Relaxed structures from a DFT study of interstitial H in a stack of monoclinic HfO2(001) between TaN(001) electrodes

They can include metastable forms and reference structures, such as a clean host or a free molecule. Learned potentials proposed many of the starting structures, and made any amorphous part.

A periodic cell (HHf60N65O120Ta65), relaxed in r2SCAN:
311
Lattice="11.465 0 0 0.1213 11.555 0 -0.4724 -0.1275 27.6599" pbc="T T T"
N 3.848 3.565 0.007
Ta 5.301 8.232 0.005
N 7.369 8.993 0.033
Ta 2.689 10.199 0.039
Ta 6.74 11.211 0.005
Ta 11.328 0.104 0.084
Ta 8.786 2.34 0.059
Ta 1.746 3.233 0.102
Ta 5.954 3.807 0.108
Ta 10.248 4.7 0.146
Ta 7.62 6.771 0.056
Ta 0.94 7.458 0.146
Ta 9.687 9.31 0.115
N 9.231 11.518 0.101
N 8.099 4.437 0.175
N 0.956 5.237 0.161
Ta 3.147 5.761 0.246
N 3.079 7.957 0.242
Ta 6.184 1.673 1.979
Ta 5.803 6.416 2.042
Ta 9.974 7.338 2.043
Ta 4.599 10.735 2.039
Ta 2.135 0.696 2.142
Ta 10.684 2.683 2.064
Ta 0.282 9.757 2.053
N 6.899 11.101 2.146
Ta 9.236 0.041 2.213
N 11.375 0.516 2.175
N 8.395 2.034 2.19
N 1.457 3.031 2.207
Ta 3.601 3.721 2.201
N 5.992 3.987 2.225
N 10.353 4.992 2.233
N 7.969 6.632 2.174
N 5.118 8.537 2.174
Ta 7.352 8.83 2.225
N 2.468 9.99 2.198
N 4.092 1.459 2.304
Ta 8.216 4.204 2.344
Ta 1.146 5.295 2.316
N 3.88 5.835 2.261
N 0.605 7.565 2.326
Ta 2.765 7.693 2.284
N 9.485 9.485 2.308
N 4.643 10.506 4.235
N 1.941 0.99 4.316
N 6.345 1.809 4.287
N 10.912 2.589 4.319
N 3.924 3.533 4.341
Ta 10.122 4.533 4.308
N 8.064 5.005 4.29
Ta 7.78 7.013 4.306
N 9.993 7.305 4.345
N 7.455 9.244 4.285
N 0.442 9.75 4.268
Ta 2.543 10.363 4.349
N 8.769 0.032 4.398
Ta 11.126 0.429 4.38
Ta 8.548 2.178 4.392
Ta 1.712 3.288 4.366
Ta 6.201 3.933 4.352
N 0.641 5.165 4.367
Ta 3.359 5.79 4.388
N 5.6 6.23 4.352
N 2.996 8.04 4.416
Ta 5.345 8.404 4.357
Ta 9.742 9.587 4.42
Ta 6.681 11.222 4.445
Ta 4.22 1.206 4.508
Ta 0.764 7.323 4.494
Ta 8.173 4.305 6.281
N 10.354 4.659 6.426
N 8.011 6.657 6.44
Ta 7.269 8.778 6.358
Ta 0.139 10.056 6.45
N 0.205 0.663 6.475
Ta 2.309 0.819 6.507
Ta 10.571 2.459 6.533
N 1.463 3.047 6.49
Ta 3.593 3.867 6.496
N 5.985 4.048 6.524
Ta 1.039 5.208 6.462
N 3.79 6.003 6.542
Ta 2.698 7.812 6.534
N 0.574 7.995 6.527
N 4.995 8.478 6.497
N 9.482 9.272 6.52
N 2.463 10.127 6.475
Ta 4.729 10.64 6.494
N 7.009 10.983 6.534
Ta 8.972 0.02 6.598
Ta 6.286 1.612 6.591
N 4.189 1.878 6.605
N 8.358 2.209 6.632
Ta 5.809 6.35 6.617
Ta 10.124 6.923 6.566
Ta 11.176 0.51 8.539
N 8.151 4.429 8.495
Ta 10.195 4.934 8.52
Ta 3.027 5.855 8.545
Ta 4.324 0.909 8.598
Ta 1.925 3.188 8.588
N 3.876 3.835 8.632
Ta 6.031 4.223 8.644
Ta 7.707 6.602 8.603
Ta 0.599 7.229 8.55
Ta 5.428 8.357 8.574
N 7.399 8.85 8.56
Ta 9.604 9.563 8.575
N 0.16 9.797 8.619
Ta 2.157 10.362 8.566
N 4.732 10.363 8.603
Ta 6.898 11.095 8.643
N 2.072 1.006 8.672
Ta 8.481 1.953 8.731
N 10.543 2.71 8.763
N 0.945 5.072 8.793
N 9.894 7.092 8.806
N 2.64 8.128 8.762
N 6.306 1.782 8.88
N 5.469 6.232 8.924
N 8.972 -0.018 8.969
O 0.005 1.183 10.636
O 10.033 4.955 10.586
O 5.197 8.234 10.632
O 9.477 9.003 10.558
O 1.756 10.182 10.642
O 4.217 0.006 10.734
O 2.383 3.041 10.674
O 6.371 4.231 10.749
O 3.204 6.177 10.704
O 6.887 10.719 10.673
O 7.723 6.693 10.841
O 0.413 7.38 10.836
Hf 2.273 8.155 10.836
Hf 10.544 3.035 10.974
Hf 9.792 6.933 11.121
Hf 5.744 6.226 11.189
Hf 3.458 1.589 11.548
Hf 7.21 2.61 11.7
Hf 5.176 9.975 11.664
Hf 8.492 10.168 11.779
Hf 2.553 4.668 11.901
Hf 0.573 11.307 11.914
O 5.257 2.171 12.183
O 0.58 4.289 12.232
O 3.392 9.012 12.312
O 10.022 11.28 12.291
O 9.242 2.846 12.638
O 4.515 5.05 12.697
O 2.215 0.453 12.762
O 7.593 0.698 13.032
O 9.255 8.456 13.012
O 6.877 9.653 12.971
O 9.93 5.751 13.112
O 5.801 7.201 13.087
O 0.815 9.62 13.143
O 3.022 2.965 13.202
O 2.226 6.052 13.441
O 6.959 3.661 13.453
O 4.679 10.845 13.5
O -0.007 1.221 13.57
Hf 9.444 1.007 13.978
Hf 4.959 3.305 14.007
Hf 0.297 5.439 13.956
Hf 2.748 10.103 13.988
Hf 7.502 7.973 14.207
Hf 8.704 4.364 14.308
Hf 4.178 6.583 14.286
Hf 1.68 1.911 14.463
Hf 10.878 8.938 14.517
Hf 6.413 11.302 14.454
O 7.667 6.014 14.731
O 3.304 8.381 14.827
O 5.463 1.566 14.898
O 0.809 3.739 14.859
O 9.984 10.687 14.871
O 0.36 7.226 15.168
O 9.537 2.611 15.332
O 4.983 4.926 15.329
O 2.628 0.273 15.382
O 7.241 9.638 15.449
O 9.186 8.06 15.547
O 1.277 9.777 15.613
O 7.997 0.547 15.698
O 3.436 2.845 15.732
O 10.318 5.12 15.652
O 5.82 7.473 15.701
O 7.554 3.933 16.148
O 2.989 6.231 16.121
O 5.281 10.912 16.227
O 0.684 1.656 16.286
Hf 6.628 5.727 16.604
Hf 2.068 8.037 16.552
Hf 4.295 1.176 16.672
Hf 11.18 3.459 16.658
H 10.836 8.875 16.671
Hf 8.957 10.416 16.673
Hf 10.261 6.879 16.889
Hf 8.011 2.193 17.042
Hf 3.452 4.493 17.036
Hf 5.793 9.097 17.036
Hf 1.281 11.379 17.032
O 3.789 8.734 17.426
O 10.713 11.211 17.365
O 6.042 1.793 17.523
O 1.473 4.112 17.462
O 8.331 6.356 17.453
O 0.757 7.01 17.867
O 3.017 0.128 18.012
O 9.901 2.406 18.019
O 5.355 4.733 17.998
O 7.701 9.33 17.96
O 1.523 9.5 18.2
O 8.311 0.255 18.266
O 10.642 4.85 18.277
O 6.088 7.195 18.341
O 3.783 2.596 18.379
O 3.088 5.533 18.835
O 9.946 7.733 18.775
O 7.658 3.226 18.884
O 5.429 10.152 18.858
O 0.78 0.827 18.951
Hf 10.241 0.544 19.243
Hf 1.058 5.209 19.231
Hf 3.412 9.803 19.195
Hf 5.658 2.88 19.329
Hf 7.967 7.431 19.252
Hf 0.24 8.457 19.518
Hf 7.143 10.856 19.633
Hf 2.483 1.637 19.734
Hf 9.416 3.873 19.681
Hf 4.809 6.159 19.696
O 10.581 10.153 19.808
O 8.495 5.664 20.14
O 3.974 8.009 20.072
O 6.217 1.148 20.226
O 1.576 3.463 20.181
O 1.211 6.863 20.454
O 7.986 9.144 20.499
O 3.408 -0.077 20.6
O 10.294 2.191 20.669
O 5.711 4.498 20.666
O 1.945 9.409 20.727
O 8.725 0.136 20.864
O 11.002 4.785 20.897
O 6.523 7.012 21.018
O 4.198 2.483 21.078
O 3.627 5.793 21.495
O 10.673 8.112 21.46
O 6.112 10.575 21.494
O 1.515 1.357 21.558
O 8.261 3.463 21.627
Hf 9.72 9.871 21.737
Hf 2.729 7.65 21.754
Hf 0.436 3.104 21.928
Hf 7.377 5.263 21.917
Hf 5.108 0.839 22.043
O 0.035 10.885 22.115
Hf 2.125 11.009 22.116
Hf 6.445 8.757 22.164
Hf 8.713 1.599 22.28
Hf 10.786 6.301 22.448
Hf 4.19 4.156 22.504
O 4.503 8.198 22.741
O 8.862 6.021 23.012
O 8.314 8.922 22.977
O 6.829 1.386 23.096
O 2.242 3.455 23.064
O 1.469 6.717 23.176
O 2.264 9.142 23.235
O 3.996 11.19 23.195
O 5.9 5.056 23.297
O 10.445 2.029 23.361
O -0.031 4.53 23.377
O 9.167 11.313 23.431
O 4.522 2.234 23.738
O 1.575 0.455 24.046
Hf -0.394 -0.034 24.072
O 6.154 9.458 24.089
O 10.788 7.115 24.312
O 3.567 5.099 24.377
Hf 4.092 9.395 24.401
O 11.137 9.645 24.452
Hf 1.566 5.048 24.558
Hf 7.963 10.122 24.649
Hf 2.715 1.897 24.734
Hf 1.043 8.295 24.706
Hf 6.122 1.849 25.225
Hf 5.299 5.8 25.342
Hf 10.193 2.743 25.536
O 1.223 3.153 25.528
Hf 9.206 6.7 25.459
O 8.218 2.249 25.565
O 7.21 6.42 25.572
O 4.574 7.786 25.561
O 6.76 11.406 25.616
O 5.724 3.798 25.721
O 9.851 4.748 25.684
O 8.902 8.817 25.724
O 2.409 9.539 25.664
O 10.642 0.668 25.817
O 1.435 6.586 25.895
N 0.009 9.416 27.423
N 6.087 1.655 27.464
N 5.011 5.866 27.513
N 4.32 10.428 27.468
N 1.545 0.77 27.628
Ta 3.797 1.19 27.598
N 10.543 2.515 27.589
N 9.483 6.859 27.554

A periodic cell (Hf60N65O120Ta65), relaxed in HSE06:
310
Lattice="11.465 0 0 0.1213 11.555 0 -0.4724 -0.1275 27.6599" pbc="T T T"
N 3.781 3.619 0.006
Ta 7.698 6.673 0.048
Ta 5.366 8.216 0.045
N 7.35 8.902 0.009
Ta 6.779 11.31 0.027
Ta 11.22 0.162 0.141
Ta 8.795 2.407 0.053
Ta 1.741 3.093 0.145
Ta 5.846 3.836 0.101
Ta 10.31 4.687 0.139
Ta 9.426 9.142 0.119
Ta 2.78 10.184 0.083
N 9.168 11.475 0.089
N 8.115 4.445 0.189
N 0.965 5.223 0.194
Ta 0.836 7.557 0.166
Ta 3.03 5.872 0.269
N 3.067 8.033 0.262
Ta 6.189 1.662 1.994
Ta 5.807 6.415 2.035
Ta 9.967 7.305 2.037
Ta 2.108 0.714 2.133
Ta 10.668 2.701 2.074
Ta 0.267 9.86 2.125
Ta 4.577 10.715 2.074
Ta 9.241 0.026 2.169
N 8.406 2.035 2.171
N 1.454 3.038 2.237
Ta 3.581 3.768 2.203
N 5.986 3.985 2.202
N 10.339 4.988 2.24
N 7.957 6.64 2.179
N 5.097 8.534 2.188
N 2.45 10.026 2.245
N 6.891 11.088 2.156
N 11.366 0.569 2.261
N 4.069 1.45 2.271
Ta 1.132 5.297 2.338
N 3.885 5.873 2.254
N 0.594 7.605 2.326
Ta 2.734 7.72 2.299
Ta 7.338 8.859 2.259
N 9.525 9.461 2.309
Ta 8.209 4.218 2.351
N 1.967 0.969 4.311
N 6.332 1.84 4.259
N 10.873 2.584 4.323
N 3.921 3.554 4.324
Ta 10.099 4.543 4.326
N 8.05 5.016 4.284
N 5.609 6.251 4.347
Ta 7.771 7.024 4.302
N 9.975 7.314 4.311
Ta 5.356 8.426 4.343
N 7.452 9.259 4.316
N 0.436 9.753 4.315
N 4.636 10.506 4.256
N 8.791 0.027 4.357
Ta 11.114 0.43 4.437
Ta 8.532 2.177 4.38
Ta 1.713 3.301 4.38
Ta 6.198 3.95 4.356
N 0.603 5.158 4.362
Ta 3.387 5.817 4.381
N 3.014 8.042 4.402
Ta 2.517 10.363 4.406
Ta 4.238 1.206 4.469
Ta 0.734 7.339 4.493
Ta 9.719 9.578 4.452
Ta 6.682 11.252 4.477
Ta 8.167 4.317 6.274
N 10.341 4.634 6.433
Ta 1.033 5.185 6.432
N 7.997 6.67 6.434
Ta 7.281 8.78 6.364
N 0.265 0.655 6.486
Ta 2.342 0.805 6.492
Ta 6.301 1.619 6.537
Ta 10.577 2.43 6.538
N 1.482 3.035 6.476
Ta 3.593 3.859 6.479
N 5.996 4.054 6.503
N 3.796 5.999 6.534
Ta 10.116 6.904 6.524
Ta 2.679 7.799 6.501
N 0.547 7.998 6.512
N 5.001 8.445 6.5
N 9.471 9.284 6.53
Ta 0.106 10.061 6.467
N 2.454 10.119 6.503
Ta 4.762 10.601 6.494
Ta 8.975 0.006 6.585
N 4.2 1.883 6.554
N 8.371 2.224 6.639
Ta 5.812 6.353 6.631
N 7.012 10.983 6.558
Ta 11.206 0.522 8.529
Ta 4.349 0.907 8.537
N 8.148 4.456 8.489
Ta 10.174 4.97 8.518
Ta 3.017 5.829 8.52
Ta 0.612 7.207 8.501
Ta 1.935 3.181 8.558
N 3.889 3.814 8.604
Ta 6.045 4.246 8.614
Ta 7.722 6.61 8.645
Ta 5.435 8.35 8.574
N 7.402 8.841 8.563
Ta 9.614 9.488 8.593
N 0.16 9.821 8.622
Ta 2.173 10.373 8.57
N 4.71 10.351 8.621
Ta 6.881 11.065 8.643
N 2.104 1.009 8.66
Ta 8.48 1.907 8.707
N 0.936 5.062 8.745
N 9.905 7.148 8.673
N 2.629 8.097 8.726
N 6.327 1.734 8.819
N 10.488 2.716 8.763
N 5.457 6.231 8.913
N 9.087 11.492 8.914
O 0.036 1.256 10.633
O 10.075 5.022 10.571
O 0.448 7.395 10.628
O 5.136 8.239 10.614
O 9.495 8.938 10.638
O 1.786 10.183 10.618
O 4.249 0.123 10.677
O 2.42 3.059 10.661
O 6.34 4.197 10.717
O 3.152 6.148 10.685
O 6.894 10.679 10.656
O 7.713 6.69 10.841
Hf 2.295 8.129 10.804
Hf 10.501 3.077 10.978
Hf 5.77 6.209 11.113
Hf 9.953 6.945 11.407
Hf 3.413 1.607 11.582
Hf 5.105 10.023 11.6
Hf 7.181 2.593 11.699
Hf 8.444 10.107 11.819
Hf 2.511 4.671 11.93
Hf 0.55 11.326 11.868
O 5.229 2.175 12.198
O 0.537 4.308 12.223
O 9.997 11.255 12.184
O 3.369 9.031 12.301
O 9.173 2.786 12.596
O 2.183 0.47 12.745
O 4.47 5.007 12.717
O 6.729 9.642 12.932
O 7.562 0.624 12.993
O 9.73 5.518 13.104
O 5.688 7.159 13.054
O 2.985 2.946 13.214
O 9.032 8.407 13.153
O 0.852 9.726 13.169
O 6.915 3.659 13.45
O 4.631 10.901 13.444
O -0.047 1.205 13.529
O 2.203 6.017 13.477
Hf 9.42 0.931 13.939
Hf 0.156 5.556 13.903
Hf 4.923 3.285 14.013
Hf 2.739 10.103 13.992
Hf 7.217 7.901 14.113
Hf 8.644 4.295 14.334
Hf 4.067 6.512 14.303
Hf 10.908 8.758 14.283
Hf 6.388 11.265 14.433
Hf 1.613 1.913 14.455
O 9.9 10.611 14.695
O 0.781 3.73 14.848
O 7.726 6.079 14.803
O 3.271 8.356 14.822
O 5.443 1.529 14.89
O 9.49 2.561 15.319
O 0.361 7.174 15.33
O 2.585 0.247 15.377
O 4.971 4.897 15.35
O 7.243 9.524 15.411
O 10.281 5.091 15.646
O 7.959 0.507 15.656
O 3.429 2.813 15.741
O 5.755 7.436 15.693
O 1.239 9.697 15.661
O 2.984 6.195 16.145
O 9.772 8.468 16.085
O 7.517 3.918 16.178
O 5.271 10.86 16.188
O 0.632 1.603 16.263
Hf 11.194 3.424 16.611
Hf 6.621 5.719 16.616
Hf 2.077 8.011 16.564
Hf 8.978 10.345 16.564
Hf 4.287 1.138 16.653
Hf 8.002 2.141 17.026
Hf 10.341 6.728 16.987
Hf 5.794 9.07 17.039
Hf 1.271 11.322 17.01
Hf 3.444 4.449 17.053
O 10.711 11.083 17.333
O 8.346 6.393 17.428
O 3.797 8.71 17.44
O 6.026 1.755 17.52
O 1.462 4.079 17.485
O 0.767 7.014 17.945
O 3.007 0.094 18
O 9.896 2.393 18.003
O 5.342 4.716 18.018
O 7.679 9.341 17.954
O 8.325 0.252 18.246
O 1.525 9.469 18.227
O 10.649 4.843 18.27
O 6.1 7.164 18.33
O 3.777 2.564 18.379
O 9.981 7.713 18.818
O 5.423 10.147 18.841
O 0.766 0.813 18.909
O 7.653 3.185 18.875
O 3.083 5.505 18.855
Hf 10.227 0.516 19.197
Hf 7.99 7.434 19.235
Hf 3.418 9.781 19.193
Hf 5.659 2.856 19.321
Hf 1.07 5.171 19.26
Hf 0.257 8.443 19.587
Hf 7.152 10.845 19.598
Hf 2.466 1.597 19.717
Hf 9.406 3.838 19.669
Hf 4.819 6.133 19.702
O 10.615 10.155 19.833
O 8.479 5.635 20.102
O 3.98 7.98 20.079
O 6.221 1.13 20.219
O 1.584 3.432 20.201
O 1.175 6.807 20.547
O 7.989 9.14 20.487
O 3.509 11.457 20.591
O 10.291 2.155 20.66
O 5.721 4.477 20.676
O 1.967 9.368 20.753
O 8.729 0.12 20.852
O 10.992 4.736 20.887
O 6.546 7.004 21.012
O 4.214 2.46 21.08
O 1.492 1.316 21.539
O 3.647 5.771 21.501
O 10.674 8.122 21.482
O 6.108 10.559 21.464
O 8.28 3.45 21.613
Hf 9.713 9.879 21.729
Hf 2.768 7.627 21.776
Hf 0.433 3.067 21.926
Hf 7.411 5.26 21.904
Hf 5.132 0.823 22.031
Hf 6.462 8.757 22.148
Hf 2.133 10.985 22.128
O 0.05 10.811 22.182
Hf 8.733 1.587 22.267
Hf 10.866 6.3 22.42
Hf 4.228 4.137 22.508
O 4.536 8.183 22.749
O 8.922 6.01 22.975
O 8.313 8.943 22.974
O 6.851 1.372 23.088
O 2.271 3.401 23.093
O 1.528 6.708 23.22
O 3.998 11.194 23.188
O 5.929 5.05 23.291
O 2.301 9.127 23.257
O 10.449 2.027 23.365
O 0.036 4.531 23.352
O 9.198 11.296 23.431
O 4.554 2.234 23.734
O 1.579 0.467 24.043
Hf -0.377 -0.07 24.115
O 6.166 9.496 24.067
O 10.836 7.122 24.286
O 3.588 5.081 24.379
Hf 4.123 9.394 24.401
Hf 1.591 5.042 24.576
O -0.253 9.648 24.613
Hf 2.714 1.921 24.698
Hf 7.959 10.14 24.654
Hf 1.102 8.279 24.751
Hf 6.127 1.875 25.229
Hf 5.32 5.82 25.341
Hf 9.242 6.682 25.41
O 1.24 3.145 25.55
O 6.63 -0.115 25.616
O 8.209 2.278 25.574
Hf 10.192 2.727 25.552
O 7.25 6.374 25.566
O 4.618 7.793 25.566
O 5.718 3.82 25.744
O 9.902 4.743 25.681
O 8.852 8.773 25.692
O 2.481 9.544 25.685
O 10.581 0.655 25.826
O 1.451 6.564 25.941
N 6.086 1.719 27.472
N 5.028 5.893 27.51
N 9.527 6.847 27.515
N 4.365 10.517 27.515
N 1.56 0.786 27.618
Ta 3.826 1.245 27.627
N 10.549 2.463 27.604
N -0.134 9.555 27.575

A periodic cell (HHf60N65O120Ta65, net moment 1 μB), relaxed in HSE06:
311
Lattice="11.465 0 0 0.1213 11.555 0 -0.4724 -0.1275 27.6599" pbc="T T T"
N 3.773 3.617 0.01
Ta 7.693 6.671 0.047
Ta 5.364 8.214 0.042
N 7.351 8.899 0.013
Ta 6.773 11.312 0.023
Ta 11.222 0.158 0.134
Ta 8.793 2.407 0.051
Ta 1.73 3.095 0.144
Ta 5.84 3.836 0.099
Ta 10.308 4.689 0.138
Ta 9.429 9.139 0.115
Ta 2.774 10.174 0.079
N 9.166 11.473 0.087
N 8.113 4.443 0.19
N 0.964 5.227 0.196
Ta 0.83 7.558 0.167
Ta 3.027 5.872 0.274
N 3.063 8.03 0.264
Ta 6.186 1.662 1.993
Ta 5.806 6.415 2.037
Ta 9.97 7.303 2.033
Ta 2.108 0.714 2.131
Ta 10.666 2.704 2.071
Ta 0.267 9.857 2.122
Ta 4.574 10.714 2.071
Ta 9.242 0.019 2.166
N 8.407 2.033 2.169
N 1.452 3.037 2.237
Ta 3.578 3.767 2.206
N 5.983 3.982 2.202
N 10.34 4.99 2.239
N 7.958 6.642 2.179
N 5.096 8.534 2.188
N 2.45 10.024 2.242
N 6.888 11.088 2.153
N 11.362 0.569 2.254
N 4.068 1.45 2.271
Ta 1.13 5.299 2.341
N 3.883 5.872 2.257
N 0.596 7.605 2.332
Ta 2.735 7.719 2.301
Ta 7.334 8.856 2.26
N 9.521 9.457 2.305
Ta 8.207 4.218 2.35
N 1.967 0.967 4.312
N 6.331 1.84 4.258
N 10.867 2.582 4.321
N 3.919 3.551 4.33
Ta 10.099 4.541 4.322
N 8.048 5.016 4.284
N 5.609 6.25 4.347
Ta 7.773 7.023 4.303
N 9.981 7.301 4.33
Ta 5.356 8.426 4.343
N 7.454 9.258 4.314
N 0.439 9.751 4.309
N 4.638 10.507 4.255
N 8.793 0.025 4.352
Ta 11.119 0.43 4.433
Ta 8.528 2.179 4.374
Ta 1.714 3.305 4.377
Ta 6.196 3.949 4.356
N 0.6 5.156 4.368
Ta 3.387 5.817 4.385
N 3.015 8.04 4.406
Ta 9.723 9.569 4.449
Ta 2.519 10.363 4.399
Ta 4.239 1.205 4.472
Ta 0.732 7.334 4.5
Ta 6.684 11.252 4.471
Ta 8.169 4.312 6.27
N 10.34 4.638 6.429
Ta 1.036 5.188 6.438
N 8.002 6.668 6.434
Ta 7.283 8.782 6.361
N 0.274 0.648 6.483
Ta 2.346 0.806 6.497
Ta 6.303 1.626 6.538
Ta 10.589 2.423 6.535
N 1.48 3.038 6.475
Ta 3.596 3.86 6.488
N 5.997 4.057 6.511
N 3.799 6 6.539
Ta 2.685 7.802 6.507
N 0.558 8.002 6.523
N 5.004 8.452 6.501
N 9.475 9.281 6.525
Ta 0.108 10.063 6.457
N 2.46 10.12 6.495
Ta 4.761 10.606 6.494
N 7.012 10.987 6.549
Ta 8.975 0.014 6.573
N 4.202 1.885 6.561
N 8.378 2.222 6.63
Ta 5.814 6.359 6.622
Ta 10.117 6.921 6.555
Ta 11.217 0.533 8.527
Ta 4.352 0.909 8.546
N 8.156 4.445 8.484
Ta 10.187 4.951 8.511
Ta 3.026 5.836 8.526
Ta 0.625 7.208 8.52
Ta 1.946 3.18 8.563
N 3.897 3.824 8.614
Ta 6.045 4.251 8.627
Ta 7.723 6.6 8.618
Ta 5.442 8.347 8.576
N 7.406 8.846 8.554
Ta 9.627 9.551 8.574
N 0.181 9.837 8.612
N 4.707 10.35 8.62
Ta 2.202 10.376 8.563
Ta 6.871 11.074 8.634
N 2.104 1.014 8.664
Ta 8.483 1.928 8.703
N 2.642 8.108 8.729
N 6.329 1.745 8.819
N 10.509 2.711 8.759
N 0.943 5.061 8.757
N 9.913 7.102 8.78
N 8.959 -0.035 8.907
N 5.477 6.238 8.916
O 0.023 1.222 10.632
O 10.064 4.983 10.573
O 5.186 8.238 10.631
O 9.497 9.008 10.567
O 1.803 10.193 10.616
O 4.264 0.101 10.701
O 2.441 3.055 10.669
O 6.369 4.22 10.728
O 3.183 6.165 10.683
O 0.462 7.407 10.685
O 6.891 10.704 10.652
O 7.752 6.687 10.809
Hf 2.316 8.152 10.809
Hf 10.526 3.055 10.978
Hf 5.788 6.229 11.175
Hf 9.861 6.955 11.195
Hf 3.457 1.612 11.588
Hf 5.15 10.015 11.643
Hf 7.218 2.611 11.722
Hf 8.458 10.157 11.786
Hf 2.549 4.684 11.924
Hf 0.587 11.326 11.893
O 5.268 2.187 12.206
O 0.576 4.308 12.228
O 3.404 9.032 12.305
O 10.04 11.23 12.252
O 9.224 2.808 12.616
O 4.511 5.055 12.707
O 2.216 0.481 12.752
O 7.611 0.653 13.003
O 9.109 8.393 12.97
O 6.822 9.661 12.967
O 9.837 5.632 13.126
O 5.821 7.172 13.088
O 0.878 9.678 13.137
O 3.028 2.973 13.214
O 6.959 3.672 13.454
O 2.224 6.051 13.457
O 4.671 10.897 13.466
O -0.008 1.197 13.563
Hf 0.238 5.496 13.941
Hf 9.455 0.935 13.984
Hf 4.963 3.304 14.026
Hf 2.761 10.115 14.009
Hf 7.422 7.942 14.222
Hf 10.843 8.771 14.212
Hf 8.694 4.333 14.343
Hf 4.155 6.566 14.304
Hf 1.658 1.934 14.469
Hf 6.42 11.29 14.464
O 0.8 3.762 14.848
O 7.691 6.02 14.791
O 3.312 8.379 14.824
O 9.984 10.564 14.753
O 5.49 1.564 14.909
O 0.318 7.274 15.246
O 9.535 2.584 15.32
O 4.986 4.921 15.345
O 2.621 0.287 15.371
O 7.218 9.604 15.451
O 9.267 8.166 15.585
O 1.305 9.761 15.644
O 8.047 0.483 15.658
O 3.451 2.841 15.732
O 10.322 5.137 15.662
O 5.808 7.45 15.708
O 2.988 6.223 16.119
O 7.553 3.903 16.182
O 5.263 10.889 16.201
O 0.696 1.666 16.28
Hf 11.178 3.46 16.641
Hf 6.63 5.7 16.623
Hf 2.066 8.045 16.555
Hf 9.064 10.222 16.598
Hf 4.292 1.159 16.665
Hf 8.016 2.113 17.028
Hf 3.439 4.483 17.046
Hf 10.262 6.893 16.957
Hf 5.798 9.082 17.045
Hf 1.278 11.362 17.013
H 10.672 8.88 17.191
O 10.712 11.244 17.297
O 8.325 6.392 17.449
O 3.797 8.721 17.434
O 6.038 1.751 17.529
O 1.468 4.104 17.471
O 0.767 6.997 17.896
O 3.015 0.116 18.007
O 9.892 2.392 18.007
O 5.342 4.707 18.017
O 7.721 9.268 17.956
O 8.318 0.213 18.246
O 1.54 9.493 18.211
O 10.641 4.819 18.275
O 6.072 7.156 18.344
O 3.78 2.576 18.376
O 3.079 5.522 18.844
O 5.44 10.144 18.842
O 0.773 0.811 18.936
O 7.655 3.162 18.884
O 9.957 7.523 18.955
Hf 10.227 0.533 19.19
Hf 1.044 5.202 19.234
Hf 3.414 9.794 19.188
Hf 5.661 2.862 19.32
Hf 7.951 7.41 19.272
Hf 0.212 8.45 19.506
Hf 7.157 10.853 19.608
Hf 2.471 1.621 19.722
Hf 9.4 3.848 19.667
Hf 4.801 6.138 19.704
O 10.559 10.139 19.781
O 8.412 5.589 20.116
O 3.975 7.994 20.08
O 6.213 1.131 20.228
O 1.568 3.452 20.192
O 1.17 6.84 20.505
O 7.972 9.138 20.5
O 3.392 -0.085 20.595
O 10.285 2.171 20.667
O 5.699 4.479 20.688
O 1.951 9.392 20.73
O 8.723 0.128 20.854
O 10.976 4.763 20.888
O 6.533 7.004 21.029
O 4.199 2.466 21.08
O 1.496 1.338 21.546
O 3.621 5.783 21.501
O 10.694 8.146 21.494
O 6.1 10.565 21.475
O 8.262 3.443 21.647
Hf 9.704 9.874 21.718
Hf 2.735 7.646 21.75
Hf 0.421 3.083 21.91
Hf 7.395 5.248 21.921
Hf 5.115 0.824 22.03
Hf 2.118 10.995 22.111
Hf 6.446 8.761 22.153
O 0.028 10.845 22.152
Hf 8.72 1.585 22.274
Hf 10.85 6.314 22.407
Hf 4.206 4.149 22.499
O 4.513 8.191 22.746
O 8.907 6.023 22.984
O 8.304 8.946 22.976
O 6.836 1.37 23.101
O 2.256 3.413 23.095
O 1.507 6.714 23.204
O 2.277 9.138 23.243
O 3.983 11.196 23.192
O 0.017 4.538 23.346
O 5.901 5.055 23.302
O 10.438 2.028 23.374
O 9.183 11.296 23.433
O 4.54 2.24 23.732
O 1.566 0.47 24.04
Hf -0.39 -0.063 24.099
O 6.153 9.495 24.074
O 10.826 7.12 24.289
O 3.567 5.089 24.386
Hf 4.107 9.394 24.389
Hf 1.568 5.05 24.567
O -0.271 9.65 24.588
Hf 2.7 1.927 24.685
Hf 1.085 8.284 24.732
Hf 7.951 10.137 24.652
Hf 6.119 1.876 25.217
Hf 5.301 5.82 25.335
Hf 9.226 6.678 25.393
Hf 10.189 2.727 25.54
O 6.625 -0.112 25.619
O 8.205 2.28 25.575
O 1.229 3.152 25.551
O 7.236 6.37 25.567
O 4.612 7.796 25.572
O 5.709 3.819 25.745
O 9.896 4.742 25.683
O 8.845 8.767 25.691
O 2.466 9.536 25.681
O 10.585 0.656 25.821
O 1.434 6.574 25.935
N 6.08 1.721 27.471
N 5.022 5.892 27.512
N 9.523 6.845 27.508
N 4.358 10.518 27.515
N 1.554 0.788 27.619
Ta 3.82 1.247 27.626
N 10.543 2.466 27.597
N -0.132 9.554 27.567
